Relaxed structures from a DFT study of these cases:
- methoxo(methyl)bis(methylcyclopentadienyl)hafnium adsorbed on a full inhibitor layer of acetylacetone (enol) (bound by Hacac → C5H7O2* + ½ H2; 2.7 per nm²) on bare Cu(111)
- the reaction [C5H7O2]* + Hf(MeCp)2Me(OMe) → Me* + [C5H7O2]Hf(MeCp)2(OMe)* (Hf(MeCp)2Me(OMe) = methoxo(methyl)bis(methylcyclopentadienyl)hafnium) at a full inhibitor layer of acetylacetone (enol) (bound by Hacac → C5H7O2* + ½ H2; 2.7 per nm²) on bare Cu(111)
- methoxo(methyl)bis(methylcyclopentadienyl)hafnium adsorbed on a full inhibitor layer of acetylacetone (enol) (bound by Hacac → C5H7O2* + ½ H2; 2.7 per nm²), less one molecule per cell, on bare Cu(111)
- the reaction Hf(MeCp)2Me(OMe) → Hf(MeCp)2(OMe)* + Me* (Hf(MeCp)2Me(OMe) = methoxo(methyl)bis(methylcyclopentadienyl)hafnium) at a full inhibitor layer of acetylacetone (enol) (bound by Hacac → C5H7O2* + ½ H2; 2.7 per nm²), less one molecule per cell, on bare Cu(111)

They can include metastable forms and reference structures, such as a clean host or a free molecule. Learned potentials proposed many of the starting structures, and made any amorphous part.

A slab (C34Cu108H48HfO9), relaxed in r2SCAN+rVV10 with the first 54 atoms held:
200
Lattice="13.0813 0 0 -6.5407 11.3288 0 0 0 30" pbc="T T F"
Cu 2.907 0 6
Cu 7.267 0 6
Cu 11.628 0 6
Cu 0.727 1.259 6
Cu 5.087 1.259 6
Cu 9.448 1.259 6
Cu -1.454 2.518 6
Cu 2.907 2.518 6
Cu 7.267 2.518 6
Cu 0.727 3.776 6
Cu 5.087 3.776 6
Cu 9.448 3.776 6
Cu -1.454 5.035 6
Cu 2.907 5.035 6
Cu 7.267 5.035 6
Cu -3.634 6.294 6
Cu 0.727 6.294 6
Cu 5.087 6.294 6
Cu -1.454 7.553 6
Cu 2.907 7.553 6
Cu 7.267 7.553 6
Cu -3.634 8.811 6
Cu 0.727 8.811 6
Cu 5.087 8.811 6
Cu -5.814 10.07 6
Cu -1.453 10.07 6
Cu 2.907 10.07 6
Cu 1.454 0 8.056
Cu 5.814 0 8.056
Cu 10.174 0 8.056
Cu -0.727 1.259 8.056
Cu 3.634 1.259 8.056
Cu 7.994 1.259 8.056
Cu 1.454 2.518 8.056
Cu 5.814 2.518 8.056
Cu 10.174 2.518 8.056
Cu -0.727 3.776 8.056
Cu 3.634 3.776 8.056
Cu 7.994 3.776 8.056
Cu -2.907 5.035 8.056
Cu 1.454 5.035 8.056
Cu 5.814 5.035 8.056
Cu -0.727 6.294 8.056
Cu 3.634 6.294 8.056
Cu 7.994 6.294 8.056
Cu -2.907 7.553 8.056
Cu 1.454 7.553 8.056
Cu 5.814 7.553 8.056
Cu -5.087 8.811 8.056
Cu -0.727 8.811 8.056
Cu 3.634 8.811 8.056
Cu -2.907 10.07 8.056
Cu 1.454 10.07 8.056
Cu 5.814 10.07 8.056
Cu 8.721 0.004 10.109
Cu 2.172 1.251 10.063
Cu 6.538 1.254 10.104
Cu 10.891 1.261 10.115
Cu -0.025 2.508 10.108
Cu 4.354 2.497 10.075
Cu 8.711 2.509 10.136
Cu 2.161 3.766 10.133
Cu 6.533 3.758 10.085
Cu 10.893 3.761 10.129
Cu 4.332 5.017 10.1
Cu 8.716 5.02 10.093
Cu -2.183 6.287 10.094
Cu 2.171 6.268 10.119
Cu 6.547 6.286 10.109
Cu 0.007 7.524 10.106
Cu 4.364 7.536 10.061
Cu 8.702 7.547 10.15
Cu -2.201 8.797 10.108
Cu 2.163 8.796 10.077
Cu 6.551 8.802 10.143
Cu -4.382 10.043 10.141
Cu -0.006 10.047 10.076
Cu 4.347 10.056 10.064
Cu -2.19 11.315 10.065
Cu 6.541 11.296 10.092
Cu 0.004 5.024 10.152
Cu 2.92 0.013 12.076
Cu 0.756 1.209 12.063
Cu 5.061 1.235 12.131
Cu 2.917 2.472 12.116
Cu 5.038 3.741 12.095
Cu 9.444 3.759 12.123
Cu 7.198 5.036 12.094
Cu -1.422 5.065 12.118
Cu 5.053 6.275 12.091
Cu 9.426 6.318 12.11
Cu -1.45 7.591 12.105
Cu 2.942 7.572 12.066
Cu 0.745 8.842 12.109
Cu 5.044 8.798 12.081
Cu 2.898 10.038 12.127
Cu -1.451 10.102 12.082
Cu 0.7 11.298 12.135
Cu 5.081 11.259 12.068
Cu 9.398 1.166 12.185
Cu 7.181 2.434 12.169
Cu 11.642 2.443 12.181
Cu 0.751 3.709 12.182
Cu 2.938 4.995 12.218
Cu 0.766 6.292 12.203
Cu 7.237 7.513 12.224
Cu -3.606 8.8 12.21
Cu 7.24 10.091 12.271
O 7.879 3.76 13.636
O -2.85 5.153 13.691
O 10.293 1.975 13.844
O 0.061 7.537 13.822
O -0.351 3.278 13.909
O 1.981 5.538 13.97
O 6.855 7.55 14.252
O -3.599 8.83 14.294
C 7.335 9.871 14.514
C -4.315 9.835 14.569
C 6.538 8.693 14.678
H 2.374 0.645 14.831
H -2.606 11.115 14.828
C 7.895 3.929 14.916
C 0.606 7.929 14.915
H 4.418 8.45 14.853
H 0.536 10.039 14.941
H -6.185 10.783 14.91
C 10.63 1.569 15.008
C 10.031 5.194 14.961
H 4.46 5.893 14.986
C 2.362 6.167 15.01
C -0.245 2.727 15.055
H 1.861 2.97 15.127
C -3.652 11.061 15.135
H 2.996 11.085 15.077
H 5.829 3.857 15.335
H -0.999 9.268 15.301
H 6.612 2.299 15.354
H -1.031 5.575 15.495
H -2.083 6.982 15.475
C 1.683 7.283 15.529
C 5.255 8.818 15.455
C 0.075 9.205 15.489
C 11.838 1.918 15.623
C 8.912 4.617 15.574
C 9.662 0.655 15.695
H 8.682 1.138 15.746
C 6.742 3.342 15.654
C 3.621 5.684 15.664
C 1.016 2.99 15.823
H 3.576 4.6 15.791
C -2.03 5.927 15.765
H 5.054 9.842 15.767
H 0.978 4.004 16.236
H -3.707 11.002 16.229
H 5.33 8.176 16.338
H 2.07 7.724 16.439
H 5.629 0.061 16.637
H 12.023 1.529 16.615
H 3.659 1.876 16.612
H 1.168 2.281 16.638
H 8.836 4.705 16.65
H 3.812 6.164 16.623
H 0.298 9.312 16.551
H 9.983 0.374 16.697
H 6.838 3.407 16.737
H -2.192 5.837 16.838
H -2.265 9.037 17.006
H -5.264 9.536 17.195
H 8.132 7.814 17.287
C 5.388 0.743 17.438
C 4.362 1.717 17.416
C -5.032 8.725 17.888
H 0.06 0.041 17.983
C -2.476 9.092 18.063
C 4.374 2.418 18.642
H 3.769 4.472 18.593
H 7.204 8.612 18.567
C -3.765 8.967 18.64
O 1.927 0.562 18.672
C 6.061 0.855 18.679
H 2.433 3.323 18.691
C 0.567 0.364 18.901
H 6.9 0.26 19.007
C 3.45 3.523 19.033
H -0.453 9.255 18.996
C -1.523 9.184 19.115
Hf -2.812 11.323 19.15
H 0.102 1.302 19.231
C 5.427 1.875 19.423
H -6.158 10.934 19.672
C -3.609 9.065 20.037
H 3.426 3.654 20.116
C -2.225 9.189 20.334
H 5.687 2.187 20.422
H -4.411 9.042 20.761
C 3.533 0.59 21.316
H -1.796 9.277 21.32
H 3.27 1.65 21.396
H 2.728 0.017 21.788
H 4.431 0.435 21.923

A slab (C34Cu108H48HfO9), relaxed in r2SCAN+rVV10 with the first 54 atoms held:
200
Lattice="13.0813 0 0 -6.5407 11.3288 0 0 0 30" pbc="T T F"
Cu 2.907 0 6
Cu 7.267 0 6
Cu 11.628 0 6
Cu 0.727 1.259 6
Cu 5.087 1.259 6
Cu 9.448 1.259 6
Cu -1.454 2.518 6
Cu 2.907 2.518 6
Cu 7.267 2.518 6
Cu 0.727 3.776 6
Cu 5.087 3.776 6
Cu 9.448 3.776 6
Cu -1.454 5.035 6
Cu 2.907 5.035 6
Cu 7.267 5.035 6
Cu -3.634 6.294 6
Cu 0.727 6.294 6
Cu 5.087 6.294 6
Cu -1.454 7.553 6
Cu 2.907 7.553 6
Cu 7.267 7.553 6
Cu -3.634 8.811 6
Cu 0.727 8.811 6
Cu 5.087 8.811 6
Cu -5.814 10.07 6
Cu -1.453 10.07 6
Cu 2.907 10.07 6
Cu 1.454 0 8.056
Cu 5.814 0 8.056
Cu 10.174 0 8.056
Cu -0.727 1.259 8.056
Cu 3.634 1.259 8.056
Cu 7.994 1.259 8.056
Cu 1.454 2.518 8.056
Cu 5.814 2.518 8.056
Cu 10.174 2.518 8.056
Cu -0.727 3.776 8.056
Cu 3.634 3.776 8.056
Cu 7.994 3.776 8.056
Cu -2.907 5.035 8.056
Cu 1.454 5.035 8.056
Cu 5.814 5.035 8.056
Cu -0.727 6.294 8.056
Cu 3.634 6.294 8.056
Cu 7.994 6.294 8.056
Cu -2.907 7.553 8.056
Cu 1.454 7.553 8.056
Cu 5.814 7.553 8.056
Cu -5.087 8.811 8.056
Cu -0.727 8.811 8.056
Cu 3.634 8.811 8.056
Cu -2.907 10.07 8.056
Cu 1.454 10.07 8.056
Cu 5.814 10.07 8.056
Cu 8.721 0.004 10.108
Cu 2.173 1.25 10.063
Cu 6.537 1.255 10.103
Cu 10.892 1.262 10.114
Cu -0.024 2.508 10.107
Cu 4.354 2.498 10.074
Cu 8.712 2.511 10.133
Cu 2.16 3.767 10.134
Cu 6.533 3.761 10.082
Cu 10.892 3.762 10.127
Cu 0.002 5.023 10.147
Cu 4.331 5.019 10.1
Cu 8.718 5.024 10.094
Cu -2.181 6.294 10.109
Cu 2.169 6.27 10.121
Cu 6.546 6.289 10.109
Cu 0.003 7.524 10.109
Cu 4.364 7.537 10.062
Cu -2.196 8.79 10.123
Cu 2.172 8.796 10.065
Cu 6.553 8.803 10.143
Cu -4.379 10.04 10.142
Cu -0.01 10.054 10.065
Cu 4.349 10.058 10.064
Cu -2.191 11.313 10.065
Cu 6.543 11.297 10.092
Cu 8.704 7.545 10.156
Cu 2.921 0.011 12.078
Cu 0.757 1.209 12.064
Cu 5.06 1.235 12.129
Cu 2.917 2.471 12.116
Cu 5.036 3.743 12.092
Cu 9.447 3.763 12.122
Cu 7.196 5.043 12.091
Cu -1.431 5.052 12.118
Cu 5.049 6.278 12.09
Cu 9.43 6.315 12.125
Cu 2.934 7.577 12.07
Cu 5.044 8.8 12.081
Cu 0.762 8.856 12.07
Cu 2.903 10.04 12.127
Cu -1.442 10.104 12.086
Cu 0.701 11.3 12.134
Cu 5.083 11.261 12.068
Cu 9.398 1.169 12.18
Cu 7.178 2.434 12.159
Cu 11.638 2.442 12.178
Cu 0.749 3.707 12.18
Cu 2.937 4.997 12.218
Cu 0.766 6.296 12.196
Cu 7.236 7.517 12.227
Cu -1.427 7.605 12.154
Cu -3.603 8.798 12.214
Cu 7.242 10.094 12.271
O 7.866 3.756 13.61
O -2.861 5.169 13.734
O 10.266 1.979 13.846
O -0.368 3.262 13.898
O -0.154 7.309 13.856
O 1.951 5.519 13.958
O 6.815 7.574 14.247
O -3.617 8.814 14.296
C 7.334 9.887 14.519
C -4.318 9.829 14.575
C 6.515 8.723 14.671
H 0.228 9.917 14.834
H -2.596 11.099 14.815
H 2.388 0.636 14.863
C 7.857 3.902 14.894
C 0.415 7.815 14.884
H 4.392 8.475 14.856
H -6.174 10.805 14.912
C 10.605 1.568 15.008
C -0.264 2.716 15.047
C 10.011 5.134 15.001
H 4.404 5.957 14.983
C 2.295 6.185 14.99
H 1.842 2.961 15.12
C -3.636 11.045 15.142
H 2.909 11.12 15.067
H 6.559 2.272 15.291
H 5.779 3.833 15.257
H -1.256 9.077 15.258
C 5.228 8.874 15.44
C -0.176 9.079 15.422
H -1.045 5.485 15.534
C 1.564 7.276 15.481
C 11.819 1.909 15.617
C 6.682 3.315 15.598
C 8.872 4.557 15.58
C 9.628 0.668 15.702
C 3.565 5.761 15.664
H -2.119 6.861 15.728
H 5.024 9.911 15.704
H 8.669 1.184 15.799
C 0.997 2.983 15.814
H 3.541 4.683 15.838
C -2.042 5.778 15.87
H 0.956 3.999 16.221
H -3.664 10.97 16.236
H 1.945 7.779 16.361
H 5.308 8.277 16.353
H 0.07 9.236 16.473
H 12.006 1.519 16.609
H 3.646 1.898 16.588
H 1.149 2.28 16.635
H 3.74 6.284 16.603
H 5.571 0.036 16.681
H 9.97 0.351 16.687
H 6.751 3.377 16.683
H 8.788 4.607 16.658
H -2.18 5.543 16.924
H -2.32 9.077 17.152
H -5.293 9.647 17.221
C 4.343 1.748 17.4
H 8.013 7.923 17.439
C 5.346 0.752 17.457
C -5.122 8.876 17.975
H 0.006 0.126 18.061
C -2.558 9.171 18.201
H 2.488 3.507 18.508
C 4.37 2.491 18.6
H 3.891 4.577 18.568
H 7.092 8.852 18.634
O 1.871 0.712 18.707
C 6.021 0.892 18.694
C -3.866 9.105 18.748
C 0.508 0.545 18.943
C 3.479 3.637 18.946
H 6.843 0.287 19.045
Hf 3.66 0.113 19.198
H 0.044 1.513 19.168
H -0.556 9.306 19.178
C -1.63 9.27 19.273
C 5.408 1.95 19.402
H -6.225 11.201 19.789
H 3.363 3.74 20.025
C -3.741 9.241 20.145
H 5.675 2.291 20.391
C -2.361 9.334 20.473
H -4.561 9.265 20.849
C 3.484 0.788 21.342
H 3.251 1.857 21.387
H -1.955 9.441 21.465
H 2.659 0.255 21.828
H 4.373 0.628 21.959

A slab (C20Cu108H28O8), relaxed in r2SCAN+rVV10 with the first 54 atoms held:
164
Lattice="13.0813 0 0 -6.5407 11.3288 0 0 0 25" pbc="T T F"
Cu 2.907 0 6
Cu 7.267 0 6
Cu 11.628 0 6
Cu 0.727 1.259 6
Cu 5.087 1.259 6
Cu 9.448 1.259 6
Cu -1.454 2.518 6
Cu 2.907 2.518 6
Cu 7.267 2.518 6
Cu 0.727 3.776 6
Cu 5.087 3.776 6
Cu 9.448 3.776 6
Cu -1.454 5.035 6
Cu 2.907 5.035 6
Cu 7.267 5.035 6
Cu -3.634 6.294 6
Cu 0.727 6.294 6
Cu 5.087 6.294 6
Cu -1.454 7.553 6
Cu 2.907 7.553 6
Cu 7.267 7.553 6
Cu -3.634 8.811 6
Cu 0.727 8.811 6
Cu 5.087 8.811 6
Cu -5.814 10.07 6
Cu -1.453 10.07 6
Cu 2.907 10.07 6
Cu 1.454 0 8.056
Cu 5.814 0 8.056
Cu 10.174 0 8.056
Cu -0.727 1.259 8.056
Cu 3.634 1.259 8.056
Cu 7.994 1.259 8.056
Cu 1.454 2.518 8.056
Cu 5.814 2.518 8.056
Cu 10.174 2.518 8.056
Cu -0.727 3.776 8.056
Cu 3.634 3.776 8.056
Cu 7.994 3.776 8.056
Cu -2.907 5.035 8.056
Cu 1.454 5.035 8.056
Cu 5.814 5.035 8.056
Cu -0.727 6.294 8.056
Cu 3.634 6.294 8.056
Cu 7.994 6.294 8.056
Cu -2.907 7.553 8.056
Cu 1.454 7.553 8.056
Cu 5.814 7.553 8.056
Cu -5.087 8.811 8.056
Cu -0.727 8.811 8.056
Cu 3.634 8.811 8.056
Cu -2.907 10.07 8.056
Cu 1.454 10.07 8.056
Cu 5.814 10.07 8.056
Cu 10.871 1.248 10.102
Cu 6.547 1.273 10.086
Cu -0.005 2.49 10.08
Cu 4.339 2.515 10.137
Cu 2.183 3.74 10.096
Cu 6.517 3.745 10.139
Cu 10.876 3.759 10.085
Cu -0.007 5.033 10.07
Cu 4.366 5.006 10.089
Cu 8.716 4.997 10.096
Cu -2.186 6.287 10.088
Cu 2.165 6.291 10.086
Cu 6.543 6.301 10.107
Cu -0.008 7.546 10.109
Cu 4.349 7.538 10.083
Cu 8.686 7.541 10.116
Cu -2.196 8.786 10.101
Cu 2.166 8.801 10.107
Cu 6.549 8.798 10.115
Cu 0.008 10.046 10.075
Cu -4.373 10.057 10.091
Cu 4.346 10.055 10.087
Cu -6.527 11.324 10.113
Cu -2.198 11.318 10.068
Cu 2.193 11.32 10.12
Cu 2.179 1.251 10.155
Cu 8.705 2.499 10.194
Cu 5.102 1.211 12.075
Cu 11.629 2.501 12.079
Cu 0.698 3.792 12.061
Cu -1.453 5.009 12.074
Cu 2.877 5.032 12.075
Cu 7.244 5.032 12.086
Cu 0.728 6.246 12.126
Cu 5.066 6.269 12.1
Cu 9.428 6.269 12.095
Cu 2.929 7.487 12.121
Cu -3.626 8.743 12.118
Cu 0.693 8.833 12.143
Cu 5.079 8.786 12.081
Cu -1.437 10.052 12.065
Cu 2.948 10.058 12.15
Cu 7.212 10.053 12.142
Cu -3.568 11.291 12.112
Cu 0.697 11.326 12.052
Cu 5.092 11.299 12.096
Cu 9.484 1.215 12.232
Cu 0.667 1.256 12.185
Cu 2.901 2.492 12.235
Cu 5.057 3.791 12.22
Cu 9.493 3.78 12.19
Cu -1.515 7.512 12.165
Cu 7.213 2.524 12.27
Cu 7.248 7.518 12.269
O -4.372 10.116 13.627
O -0.094 7.423 13.75
O 2.23 8.81 13.704
O 1.56 1.748 13.944
O 3.949 3.172 14.032
O 9.089 0.876 14.213
O 9.685 3.675 14.248
O 6.806 7.991 14.276
C 7.539 2.664 14.52
C 7.971 1.306 14.621
C 8.475 3.752 14.591
H -0.887 2.808 14.677
H 4.371 5.643 14.794
H -2.026 10.422 14.78
H 0.468 10.724 14.784
C 1.207 2.52 14.9
H 6.553 2.874 14.921
H 6.978 5.282 14.915
C -4.077 9.969 14.883
C 3.351 3.796 14.976
H 8.665 5.851 14.958
C 0.108 7.342 15.013
C 2.251 8.594 14.972
H 3.497 0.487 15.109
C 7.995 5.032 15.222
H 4.33 8.841 15.225
C 7.072 0.335 15.338
H -1.207 5.704 15.346
C -0.192 2.377 15.413
C 2.061 3.495 15.438
C 7.224 8.281 15.425
C -2.902 10.758 15.353
H 6.074 0.74 15.494
H -0.451 1.319 15.496
C 4.098 4.941 15.594
C 1.251 7.87 15.631
H 3.379 10.277 15.559
H -1.885 7.274 15.736
C -4.769 9.135 15.74
C 3.406 9.191 15.7
C -0.971 6.671 15.805
H 5.03 4.576 16.034
H 1.672 4.101 16.246
H 7.521 0.111 16.312
H 7.999 4.902 16.31
H 5.721 7.005 16.28
H -0.345 2.883 16.366
H 3.518 5.465 16.354
H -2.706 10.632 16.418
C 6.51 7.673 16.613
H 1.343 7.75 16.702
H 3.414 8.944 16.761
H -4.476 9.171 16.783
H -0.705 6.537 16.853
H 7.216 7.123 17.239
H 6.081 8.463 17.234

A slab (C34Cu108H48HfO9), relaxed in r2SCAN+rVV10 with the first 54 atoms held:
200
Lattice="13.0813 0 0 -6.5407 11.3288 0 0 0 30" pbc="T T F"
Cu 2.907 0 6
Cu 7.267 0 6
Cu 11.628 0 6
Cu 0.727 1.259 6
Cu 5.087 1.259 6
Cu 9.448 1.259 6
Cu -1.454 2.518 6
Cu 2.907 2.518 6
Cu 7.267 2.518 6
Cu 0.727 3.776 6
Cu 5.087 3.776 6
Cu 9.448 3.776 6
Cu -1.454 5.035 6
Cu 2.907 5.035 6
Cu 7.267 5.035 6
Cu -3.634 6.294 6
Cu 0.727 6.294 6
Cu 5.087 6.294 6
Cu -1.454 7.553 6
Cu 2.907 7.553 6
Cu 7.267 7.553 6
Cu -3.634 8.811 6
Cu 0.727 8.811 6
Cu 5.087 8.811 6
Cu -5.814 10.07 6
Cu -1.453 10.07 6
Cu 2.907 10.07 6
Cu 1.454 0 8.056
Cu 5.814 0 8.056
Cu 10.174 0 8.056
Cu -0.727 1.259 8.056
Cu 3.634 1.259 8.056
Cu 7.994 1.259 8.056
Cu 1.454 2.518 8.056
Cu 5.814 2.518 8.056
Cu 10.174 2.518 8.056
Cu -0.727 3.776 8.056
Cu 3.634 3.776 8.056
Cu 7.994 3.776 8.056
Cu -2.907 5.035 8.056
Cu 1.454 5.035 8.056
Cu 5.814 5.035 8.056
Cu -0.727 6.294 8.056
Cu 3.634 6.294 8.056
Cu 7.994 6.294 8.056
Cu -2.907 7.553 8.056
Cu 1.454 7.553 8.056
Cu 5.814 7.553 8.056
Cu -5.087 8.811 8.056
Cu -0.727 8.811 8.056
Cu 3.634 8.811 8.056
Cu -2.907 10.07 8.056
Cu 1.454 10.07 8.056
Cu 5.814 10.07 8.056
Cu 8.721 0.012 10.094
Cu 2.172 1.249 10.117
Cu 6.538 1.239 10.064
Cu 10.887 1.25 10.119
Cu -0.003 2.496 10.09
Cu 4.337 2.502 10.103
Cu 8.724 2.517 10.127
Cu 2.185 3.769 10.134
Cu 6.529 3.76 10.059
Cu 10.883 3.76 10.127
Cu -0.001 5.024 10.085
Cu 4.335 5.018 10.111
Cu 8.725 5.012 10.116
Cu -2.201 6.28 10.095
Cu 2.18 6.27 10.12
Cu 6.53 6.285 10.056
Cu 0.006 7.544 10.1
Cu 4.337 7.539 10.089
Cu 8.726 7.53 10.126
Cu -2.195 8.813 10.099
Cu 2.163 8.793 10.087
Cu 6.543 8.813 10.1
Cu -0.009 10.037 10.131
Cu -4.381 10.053 10.116
Cu 4.363 10.068 10.09
Cu -2.182 11.308 10.082
Cu 6.542 11.309 10.147
Cu 2.923 0.007 12.079
Cu 0.751 1.22 12.129
Cu 5.113 1.256 12.099
Cu 7.203 2.507 12.079
Cu -1.458 2.555 12.11
Cu 0.708 3.801 12.098
Cu 5.098 3.761 12.124
Cu -1.428 5.037 12.115
Cu 7.199 5.01 12.051
Cu 0.697 6.263 12.117
Cu 5.097 6.291 12.096
Cu -1.452 7.528 12.083
Cu 7.231 7.495 12.092
Cu 2.922 7.55 12.117
Cu -3.657 8.723 12.143
Cu 5.056 8.776 12.104
Cu 2.885 10.076 12.073
Cu 0.706 11.321 12.109
Cu 5.013 11.25 12.14
Cu 9.374 1.233 12.206
Cu 2.982 2.513 12.184
Cu 9.425 3.756 12.217
Cu 2.933 5.037 12.237
Cu 9.435 6.284 12.193
Cu 0.717 8.822 12.206
Cu 7.26 9.996 12.22
Cu -1.413 10.058 12.164
O 12.257 1.152 13.631
O -2.995 10.077 13.631
O 1.697 2.201 13.794
O 1.677 7.734 13.831
O 9.36 5.156 13.92
O 9.296 2.362 14.039
O 2.923 5.188 14.238
O 7.249 9.646 14.243
H 2.445 10.125 14.573
H 7.113 6.657 14.658
H 7.484 0.687 14.8
H -1.538 4.756 14.818
C 12.412 0.927 14.895
H 5.434 4.876 14.946
C 8.501 5.073 14.865
H 0.109 5.425 14.863
C 2.375 8.039 14.876
C -2.953 10.236 14.921
H 5.071 0.398 15.029
C 1.597 1.918 15.032
C 8.428 2.581 14.951
C 3.565 5.848 15.101
H -0.85 10.09 15.063
H 10.36 0.613 15.205
H 4.794 10.481 15.175
H 3.651 2.356 15.35
H -0.182 3.731 15.294
H -2.389 6.99 15.291
H 8.65 7.149 15.346
C 8.055 3.858 15.392
C -0.588 4.742 15.365
C 7.908 6.352 15.357
C 2.2 9.429 15.388
C -5.332 9.598 15.393
C -1.65 10.729 15.446
C 11.302 0.183 15.544
C 3.277 7.177 15.486
C 0.468 1.302 15.591
C 7.77 1.392 15.586
H 0.119 7.703 15.611
H 1.152 9.607 15.638
C 4.744 5.173 15.745
C -4.012 9.959 15.759
C 2.723 2.322 15.923
H 5.995 8.61 16.128
H 8.478 0.884 16.248
H 6.892 1.67 16.169
H 7.318 3.907 16.183
H 4.439 4.256 16.249
C -1.948 7.259 16.24
H 2.507 3.337 16.273
H 7.471 6.25 16.349
H 3.845 7.581 16.315
H 2.821 9.645 16.256
C -0.599 7.656 16.412
H 10.899 2.766 16.514
H 5.262 5.819 16.452
C 6.854 9.149 16.526
H -1.612 10.762 16.535
H 11.357 0.189 16.632
H 0.508 1.061 16.644
H 2.82 1.663 16.787
H -3.801 9.989 16.822
H 6.494 10.02 17.078
H 7.4 8.522 17.233
C 11.04 3.217 17.484
Hf -0.81 5.408 17.511
C -2.556 7.238 17.507
H 9.247 4.506 17.67
H -3.577 6.966 17.724
C -0.365 7.901 17.781
H 1.771 7.935 17.889
O 1.057 5.339 17.991
H 3.086 5.599 17.993
C 10.174 4.151 18.091
H -0.066 2.423 18.16
C -0.937 3.032 18.352
C 0.909 8.355 18.409
H 0.994 9.446 18.375
C -1.57 7.598 18.467
C 2.289 5.142 18.592
H 2.518 4.072 18.698
C -2.33 4.547 19.323
C -1.116 3.843 19.497
H -1.718 7.68 19.535
H 0.962 8.052 19.456
H 2.321 5.592 19.593
H -2.75 5.254 20.024
H 0.793 3.562 20.431
C -0.203 3.928 20.676
H -0.105 4.953 21.04
H -0.584 3.324 21.505
